Relaxed surfaces of NaMgCl3 (Pnma)

Miller indices refer to the conventional cell with roughly a = 6.9 Å, b = 9.5 Å, c = 6.6 Å. A slab's termination, or an adsorbate's site, needn't be the most stable one. Unless it was free, the lattice is the bulk crystal's, which may come from another functional.

A (010) slab (24 Cl, 8 Mg and 8 Na atoms), relaxed in r2SCAN with the first 20 atoms held:
40
Lattice="6.5148 0 0 0 6.8954 0 0 0 32.0878" pbc="T T F"
Cl 0.792 0.25 12.178
Na 6.324 2.878 12.178
Cl 2.465 3.698 12.178
Na 3.448 6.326 12.178
Cl 4.479 1.331 13.981
Cl 5.293 4.779 13.981
Mg 0 0 14.562
Mg 3.257 3.448 14.562
Cl 1.222 2.117 15.142
Cl 2.036 5.565 15.142
Na 3.067 0.57 16.946
Cl 4.05 3.198 16.946
Na 0.191 4.017 16.946
Cl 5.723 6.645 16.946
Cl 1.222 2.117 18.749
Cl 2.036 5.565 18.749
Mg 0 0 19.329
Mg 3.257 3.448 19.329
Cl 4.479 1.331 19.91
Cl 5.293 4.779 19.91
Cl 3.914 3.227 7.424
Cl 5.858 6.674 7.424
Na 3.359 0.625 7.821
Na 6.413 4.073 7.821
Cl 1.209 2.133 9.22
Cl 2.049 5.581 9.22
Mg 6.509 0.024 9.759
Mg 3.263 3.472 9.759
Cl 4.466 1.334 10.401
Cl 5.306 4.782 10.401
Cl 0.853 0.282 21.683
Cl 2.405 3.73 21.683
Na 6.239 2.932 21.869
Na 3.533 6.379 21.869
Cl 4.562 1.431 23.668
Cl 5.211 4.879 23.668
Mg 3.051 3.393 23.987
Mg 0.207 6.841 23.987
Cl 1.237 2.005 24.805
Cl 2.02 5.453 24.805

A (140) slab (60 Cl, 20 Mg and 20 Na atoms), relaxed in r2SCAN:
100
Lattice="6.5148 0 0 0 29.1836 0 0 0 25.3309" pbc="T T F"
Cl 3.825 6.304 7.134
Cl 2.284 21.323 7.15
Cl 1.869 10.262 7.426
Cl 5.436 24.059 7.427
Cl 3.964 15.367 7.472
Cl 2.638 1.207 7.69
Na 0.114 0.43 7.943
Mg 3.164 8.351 7.921
Na 6.437 15.96 8.135
Mg 3.409 23.089 8.139
Cl 4.698 27.586 8.328
Na 3.231 3.853 8.497
Cl 5.288 9.288 8.5
Cl 5.836 18.666 8.647
Cl 2.024 24.911 8.636
Cl 1.181 13.554 8.712
Cl 0.615 4.356 8.829
Na 0.129 21.324 8.758
Mg 0.158 11.357 8.853
Mg 6.294 25.895 8.924
Na 3.217 19.204 9.093
Na 6.11 6.749 9.496
Cl 4.572 12.446 9.592
Mg 3.282 14.64 9.603
Mg 3.274 0.181 9.791
Cl 5.273 1.611 9.879
Cl 4.268 21.814 9.948
Cl 1.224 27.86 9.863
Cl 2.228 7.789 10.045
Cl 1.99 16.88 9.96
Cl 4.403 4.911 10.83
Na 3.532 10.218 10.848
Cl 5.272 15.821 10.789
Mg 0.018 3.445 10.997
Mg 6.506 18.018 10.952
Cl 1.294 20.204 10.999
Cl 5.483 25.022 10.955
Cl 2.005 1.91 11.149
Cl 0.886 10.911 11.109
Na 2.895 25.894 11.206
Cl 5.249 8.139 11.875
Na 6.323 13.468 11.863
Cl 4.45 19.064 12
Cl 1.958 23.473 12.031
Cl 4.037 28.274 11.985
Mg 3.226 6.687 12.106
Cl 2.505 14.085 12.061
Mg 3.22 21.357 12.19
Cl 1.242 5.215 12.256
Na 0.155 29.173 12.354
Na 3.412 16.589 12.977
Cl 4.499 11.363 13.075
Mg 6.477 24.405 13.14
Mg 6.483 9.891 13.225
Cl 5.763 2.493 13.27
Cl 0.779 17.488 13.345
Cl 5.216 22.289 13.3
Cl 1.193 26.697 13.331
Na 3.065 3.11 13.468
Cl 1.992 8.439 13.456
Na 6.152 19.868 14.125
Cl 4.144 5.667 14.222
Cl 5.262 14.669 14.182
Mg 3.275 13.134 14.334
Cl 4.552 25.557 14.332
Cl 2.226 20.74 14.376
Mg 3.249 27.743 14.379
Cl 2.015 0.757 14.542
Na 0.275 6.36 14.483
Cl 1.146 11.667 14.501
Cl 5.486 8.789 15.286
Cl 1.011 23.948 15.383
Cl 5.247 28.882 15.371
Cl 2.016 14.967 15.452
Mg 0.016 16.397 15.54
Cl 4.482 17.902 15.468
Mg 0.024 1.938 15.728
Cl 1.315 4.132 15.739
Na 2.853 9.829 15.835
Na 6.474 26.558 16.238
Mg 3.037 19.866 16.407
Mg 3.415 5.221 16.478
Cl 3.873 12.222 16.502
Cl 4.439 3.024 16.619
Na 3.386 24.438 16.573
Cl 5.282 20.851 16.695
Cl 2.578 27.096 16.684
Cl 2.03 7.29 16.831
Na 6.489 12.725 16.834
Cl 1.441 18.176 17.003
Na 3.18 0.618 17.196
Mg 0.152 22.673 17.192
Mg 6.422 8.227 17.41
Na 3.371 16.148 17.388
Cl 5.895 15.371 17.641
Cl 0.706 1.211 17.859
Cl 5.127 6.316 17.905
Cl 2.178 21.703 17.904
Cl 0.568 10.274 18.196
Cl 5.541 24.439 18.181

A (010) slab (24 Cl, 8 Mg and 8 Na atoms), relaxed in r2SCAN:
40
Lattice="6.5148 0 0 0 6.8954 0 0 0 33.891" pbc="T T F"
Cl 3.926 3.272 7.335
Na 6.4 3.912 7.792
Cl 1.77 5.522 8.998
Cl 1.124 2.026 9.191
Mg 3.179 3.38 9.568
Mg 0.072 0.003 10.043
Cl 5.185 4.865 10.274
Cl 4.516 1.328 10.371
Na 6.282 2.929 12.081
Cl 2.449 3.707 12.092
Na 3.49 6.317 12.157
Cl 0.869 0.279 12.281
Cl 5.268 4.802 13.936
Cl 4.471 1.341 13.973
Mg 3.225 3.453 14.499
Mg 6.489 0.014 14.623
Cl 2.012 5.55 15.15
Cl 1.214 2.13 15.162
Na 3.057 0.579 16.914
Cl 4.065 3.203 16.917
Na 0.2 4.026 16.977
Cl 5.708 6.65 16.974
Cl 1.245 2.102 18.741
Cl 2.043 5.578 18.729
Mg 3.283 3.462 19.268
Mg 0.032 0.006 19.392
Cl 5.301 4.789 19.918
Cl 4.504 1.355 19.955
Cl 2.389 3.726 21.61
Na 6.282 2.869 21.734
Cl 0.808 0.259 21.799
Na 3.49 6.377 21.81
Cl 5.256 4.776 23.52
Cl 4.588 1.417 23.617
Mg 3.186 3.45 23.848
Mg 0.079 6.827 24.323
Cl 2.134 5.474 24.7
Cl 1.487 2.075 24.893
Na 3.373 0.465 26.099
Cl 5.846 6.72 26.556

A (120) slab (36 Cl, 12 Mg and 12 Na atoms), relaxed in r2SCAN:
60
Lattice="6.5148 0 0 0 16.7665 0 0 0 26.0766" pbc="T T F"
Cl 3.518 15.609 6.702
Cl 1.986 7.245 7.58
Na 3.145 13.276 7.897
Cl 5.648 4.124 8.041
Cl 5.392 9.815 8.225
Cl 0.532 12.934 8.19
Mg 3.339 0.325 8.408
Na 3.11 4.845 8.466
Cl 2.086 2.275 8.726
Mg 3.494 8.552 8.719
Cl 5.436 0.756 9.402
Cl 2.087 10.077 9.846
Mg 6.447 3.025 9.94
Mg 6.44 11.373 9.93
Na 0.43 7.595 9.983
Na 6.386 14.914 9.954
Cl 4.31 6.859 10.159
Cl 2.447 15.761 10.235
Cl 4.394 12.839 10.304
Cl 1.278 5.025 10.807
Cl 4.48 3.673 11.45
Cl 1.145 12.833 11.698
Cl 5.678 9.803 11.777
Na 3.415 1.144 11.856
Mg 3.222 14.134 12.1
Cl 0.771 1.813 12.182
Mg 3.248 5.744 12.195
Cl 5.227 15.598 12.378
Na 3.073 10.416 12.496
Cl 1.967 7.863 12.596
Cl 5.225 6.565 13.48
Na 6.33 4.012 13.58
Cl 1.97 15.596 13.698
Mg 6.506 8.683 13.882
Cl 4.029 12.615 13.895
Mg 6.48 0.294 13.977
Na 0.157 13.284 14.221
Cl 2.42 4.625 14.3
Cl 4.402 1.595 14.379
Cl 1.222 10.754 14.626
Cl 4.536 9.403 15.27
Cl 1.137 1.588 15.773
Cl 5.704 15.433 15.841
Cl 1.053 7.569 15.918
Mg 3.183 3.055 16.147
Na 3.687 6.833 16.094
Mg 3.19 11.403 16.137
Na 3.129 16.281 16.122
Cl 5.344 4.351 16.23
Cl 2.179 13.672 16.674
Mg 0.237 5.876 17.358
Cl 5.344 12.153 17.35
Na 6.368 9.583 17.611
Mg 0.082 14.103 17.669
Cl 3.79 1.493 17.886
Cl 2.135 4.613 17.852
Cl 2.391 10.304 18.036
Na 6.403 1.152 18.179
Cl 5.243 7.183 18.496
Cl 0.261 15.585 19.375

A (101) slab (36 Cl, 12 Mg and 12 Na atoms), relaxed in r2SCAN with the first 20 atoms held:
60
Lattice="9.4863 0 0 0 9.5355 0 0 0 27.9364" pbc="T T F"
Na 2.761 7.152 12.146
Na 7.242 7.152 12.423
Cl 1.238 0.581 12.649
Cl 1.238 4.187 12.649
Cl 4.851 5.348 12.701
Cl 4.851 8.955 12.701
Na 8.332 2.384 12.928
Na 3.327 2.384 13.205
Cl 5.913 2.384 14.296
Cl 7.916 5.348 14.477
Cl 7.916 8.955 14.477
Cl 1.533 7.152 14.639
Mg 0.807 0 15.043
Mg 5.55 0 15.043
Mg 0.807 4.768 15.043
Mg 5.55 4.768 15.043
Cl 0.081 2.384 15.447
Cl 3.185 0.581 15.609
Cl 3.185 4.187 15.609
Cl 5.188 7.152 15.791
Cl 5.673 0.516 7.939
Cl 5.673 4.251 7.939
Cl 9.411 5.228 7.9
Na 7.528 7.152 7.884
Cl 9.411 9.075 7.9
Na 1.804 7.152 8.095
Na 3.579 2.384 8.32
Na 7.672 2.384 8.551
Cl 0.948 2.384 9.49
Cl 2.909 5.31 9.744
Cl 2.909 8.993 9.744
Cl 5.941 7.152 9.969
Mg 0.528 0.04 10.256
Mg 5.311 0.029 10.293
Mg 0.528 4.728 10.256
Mg 5.311 4.739 10.293
Cl 4.599 2.384 10.801
Cl 7.683 0.581 10.895
Cl 7.683 4.187 10.895
Cl 0.179 7.152 10.968
Na 7.682 7.152 17.012
Cl 6.3 0.588 17.34
Cl 6.3 4.18 17.34
Na 2.847 7.152 17.289
Cl 0.359 5.37 17.425
Cl 0.359 8.933 17.425
Na 3.678 2.384 17.846
Na 8.367 2.384 18.105
Cl 3.412 5.188 19.338
Cl 3.412 9.115 19.338
Cl 1.368 2.384 19.402
Mg 5.865 0.041 19.64
Mg 5.865 4.727 19.64
Cl 6.359 7.152 19.554
Mg 0.936 4.919 19.723
Mg 0.936 9.385 19.723
Cl 5.211 2.384 20.254
Cl 8.159 0.502 20.409
Cl 8.159 4.266 20.409
Cl 0.809 7.152 20.671
